Relaxed crystal structures

CaV3O8 (C2/m), relaxed in HSE06:
{"group": "C2/m", "cell": {"a": 8.478, "b": 5.579, "c": 6.807, "beta": 90.49}, "sites": [["Ca", "2a", 0, 0, 0], ["V", "2c", 0, 0, 0.5], ["V", "4i", 0.3586, 0, 0.7255], ["O", "4i", 0.2118, 0, 0.5504], ["O", "4i", 0.2779, 0, 0.94], ["O", "8j", 0.0295, 0.2408, 0.2918]]}

NbV3O8 (Cm), relaxed in HSE06:
{"group": "Cm", "cell": {"a": 12.176, "b": 3.776, "c": 6.579, "beta": 106.4}, "sites": [["Nb", "2a", 0, 0, 0], ["V", "2a", 0.0995, 0, 0.5802], ["V", "2a", 0.295, 0, 0.9685], ["V", "2a", 0.3967, 0, 0.5418], ["O", "2a", 0.063, 0, 0.2799], ["O", "2a", 0.1338, 0, 0.9044], ["O", "2a", 0.2474, 0, 0.6427], ["O", "2a", 0.3337, 0, 0.29], ["O", "2a", 0.4615, 0, 0.9347], ["O", "2a", 0.5565, 0, 0.5684], ["O", "2a", 0.8352, 0, 0.9847], ["O", "2a", 0.9367, 0, 0.6261]]}

NbV3O8 (Cmmm), relaxed in HSE06:
{"group": "Cmmm", "cell": {"a": 6.417, "b": 6.438, "c": 5.989}, "sites": [["Nb", "2a", 0, 0, 0], ["V", "2d", 0, 0, 0.5], ["V", "4l", 0, 0.5, 0.2573], ["O", "4i", 0, 0.3048, 0], ["O", "4j", 0, 0.3081, 0.5], ["O", "8o", 0.2061, 0, 0.2451]]}

K3Cr(O2)4 (I-42m), relaxed in r2SCAN:
{"group": "I-42m", "cell": {"a": 6.698, "c": 7.547}, "sites": [["K", "2a", 0, 0, 0], ["K", "4d", 0, 0.5, 0.25], ["Cr", "2b", 0, 0, 0.5], ["O", "8i", 0.1335, 0.1335, 0.3183], ["O", "8i", 0.2055, 0.2055, 0.4851]]}
